Relaxed surfaces of Tl2Nb4O11 (C2)

Miller indices refer to the conventional cell with roughly a = 21.8 Å, b = 3.8 Å, c = 12.6 Å, beta = 93.9°. A slab's termination, or an adsorbate's site, needn't be the most stable one. Unless it was free, the lattice is the bulk crystal's, which may come from another functional.

A (101) slab (16 Nb, 44 O and 8 Tl atoms), relaxed in r2SCAN+rVV10 with the first 28 atoms held:
68
Lattice="3.8032 0 0 0 25.4298 0 0 0 25.2986" pbc="T T F"
O 3.708 9.682 10.843
Nb 3.697 22.52 10.894
O 3.689 20.718 11.251
O 3.686 24.699 11.305
O 1.794 22.858 11.372
Nb 1.762 25.328 11.425
Nb 3.72 18.721 11.489
O 1.715 1.668 11.601
Tl 2.09 12.853 11.998
O 3.702 16.812 12.008
O 1.807 18.861 12.033
O 1.851 4.884 12.087
Nb 1.836 6.667 12.293
O 3.731 7.157 12.56
O 1.83 8.968 12.738
Nb 3.737 9.457 13.005
O 3.753 11.241 13.212
Tl 0.188 3.272 13.301
O 3.709 22.693 13.265
O 1.801 24.742 13.291
O 3.616 14.456 13.698
Nb 1.819 22.833 13.81
Nb 3.663 16.227 13.874
O 3.696 18.697 13.927
O 1.784 16.856 13.994
O 1.787 20.837 14.048
Nb 1.795 19.035 14.405
O 1.807 6.442 14.455
O 3.632 0.287 7.182
Nb 1.73 0.523 7.796
O 3.749 15.27 8.023
O 1.846 5.325 8.063
O 1.852 13.192 8.092
O 3.725 7.55 8.185
O 1.71 2.198 8.291
O 3.736 11.29 8.409
Nb 1.82 6.993 8.546
Nb 3.757 13.527 8.51
O 1.824 9.193 8.555
Tl 1.841 20.289 8.654
Nb 3.725 9.663 9.03
O 3.699 22.401 9.131
O 1.771 25.098 9.389
Tl 1.842 16.137 9.549
O 3.726 18.541 9.717
Tl 3.368 3.504 9.804
O 3.769 13.654 10.315
O 1.823 7.015 10.382
O 3.725 9.109 14.916
O 1.868 2.471 14.984
Tl 1.467 12.621 15.495
O 1.825 23.013 15.582
Tl 3.743 25.417 15.75
O 3.672 16.456 15.91
O 1.798 19.153 16.168
Nb 1.823 6.462 16.268
Tl 3.742 21.265 16.645
O 3.726 6.932 16.744
Nb 1.856 2.597 16.789
Nb 3.722 9.132 16.753
O 1.835 4.835 16.89
O 3.612 13.926 17.008
O 1.823 8.575 17.114
O 3.754 2.933 17.206
O 3.748 10.8 17.235
O 1.847 0.855 17.275
Nb 3.632 15.602 17.503
O 1.73 15.838 18.117

A (100) slab (32 Nb, 88 O and 16 Tl atoms), relaxed in r2SCAN+rVV10 with the first 84 atoms held:
136
Lattice="7.6064 0 0 0 12.6853 0 0 0 36.2228" pbc="T T F"
O 1.787 1.394 11.949
O 5.59 1.394 11.949
O 3.731 6.177 11.939
O 7.534 6.177 11.939
Nb 3.697 10.514 12.225
Nb 7.5 10.514 12.225
O 1.807 4.195 12.355
O 5.61 4.195 12.355
O 3.708 8.983 13.146
O 7.511 8.983 13.146
Nb 1.795 2.663 13.276
Nb 5.599 2.663 13.276
O 1.83 7.001 13.562
O 5.633 7.001 13.562
O 3.689 11.784 13.553
O 7.492 11.784 13.553
O 3.696 2.442 13.818
O 7.499 2.442 13.818
Nb 3.737 7.039 14.119
Nb 7.54 7.039 14.119
O 1.807 0.757 14.698
O 5.61 0.757 14.698
O 3.72 5.266 14.725
O 7.523 5.266 14.725
Nb 3.72 0.373 15.108
Nb 7.523 0.373 15.108
O 1.784 3.488 15.335
O 5.588 3.488 15.335
O 3.753 7.823 15.733
O 7.556 7.823 15.733
Nb 3.663 3.725 15.929
Nb 7.466 3.725 15.929
O 3.702 1.837 16.439
O 7.505 1.837 16.439
Tl 2.09 9.714 16.44
Tl 5.893 9.714 16.44
O 3.742 11.796 16.352
O 7.546 11.796 16.352
O 3.616 4.528 17.517
O 7.419 4.528 17.517
Tl 1.784 0.493 18.111
Tl 5.588 0.493 18.111
Tl 1.03 6.835 18.111
Tl 4.833 6.835 18.111
O 3.616 9.142 18.706
O 7.419 9.142 18.706
Tl 2.09 3.957 19.783
Tl 5.893 3.957 19.783
O 3.702 11.833 19.784
O 7.505 11.833 19.784
O 3.742 1.874 19.871
O 7.546 1.874 19.871
Nb 3.663 9.945 20.293
Nb 7.466 9.945 20.293
O 3.753 5.847 20.49
O 7.556 5.847 20.49
O 1.784 10.182 20.888
O 5.588 10.182 20.888
Nb 3.72 0.612 21.115
Nb 7.523 0.612 21.115
O 1.807 0.228 21.525
O 5.61 0.228 21.525
O 3.72 8.404 21.497
O 7.523 8.404 21.497
Nb 3.737 6.632 22.104
Nb 7.54 6.632 22.104
O 3.696 11.228 22.405
O 7.499 11.228 22.405
O 3.689 1.886 22.67
O 7.492 1.886 22.67
O 1.83 6.67 22.661
O 5.633 6.67 22.661
Nb 1.795 11.007 22.947
Nb 5.599 11.007 22.947
O 3.708 4.688 23.077
O 7.511 4.688 23.077
O 1.807 9.475 23.867
O 5.61 9.475 23.867
Nb 3.697 3.156 23.998
Nb 7.5 3.156 23.998
O 3.731 7.493 24.284
O 7.534 7.493 24.284
O 1.787 12.277 24.274
O 5.59 12.277 24.274
Tl 7.505 12.423 7.431
Tl 3.697 6.706 7.863
O 1.949 8.616 8.046
O 5.442 8.62 8.045
O 1.685 11.366 9.003
O 5.716 11.367 9.002
O 1.611 1.409 9.122
O 5.805 1.411 9.125
Nb 1.804 9.479 9.559
Nb 5.591 9.48 9.559
O 1.946 5.334 9.823
O 5.518 5.33 9.823
Tl 7.529 3.448 9.891
Tl 3.727 3.359 9.984
O 7.504 9.656 10.172
O 3.7 9.766 10.171
Nb 1.785 0.126 10.324
Nb 5.621 0.126 10.324
O 3.7 12.494 10.712
O 1.852 7.943 10.801
O 5.576 7.943 10.798
O 7.503 12.424 10.834
Nb 1.837 6.194 11.395
Nb 5.626 6.194 11.393
O 1.8 10.758 11.679
O 5.595 10.759 11.678
O 1.8 2.912 24.544
O 5.595 2.912 24.544
Nb 1.837 7.476 24.827
Nb 5.626 7.477 24.83
O 7.503 1.247 25.389
O 1.852 5.727 25.422
O 5.576 5.728 25.424
O 3.7 1.176 25.51
Nb 1.786 0.86 25.899
Nb 5.621 0.859 25.899
O 3.7 3.905 26.052
O 7.504 4.014 26.051
Tl 3.727 10.311 26.24
Tl 7.529 10.223 26.331
O 1.946 8.337 26.4
O 5.518 8.34 26.399
Nb 1.804 4.192 26.664
Nb 5.591 4.191 26.664
O 1.611 12.262 27.1
O 5.804 12.259 27.097
O 1.686 2.304 27.22
O 5.716 2.304 27.221
O 1.949 5.054 28.177
O 5.442 5.051 28.178
Tl 3.696 6.965 28.36
Tl 7.505 1.248 28.792
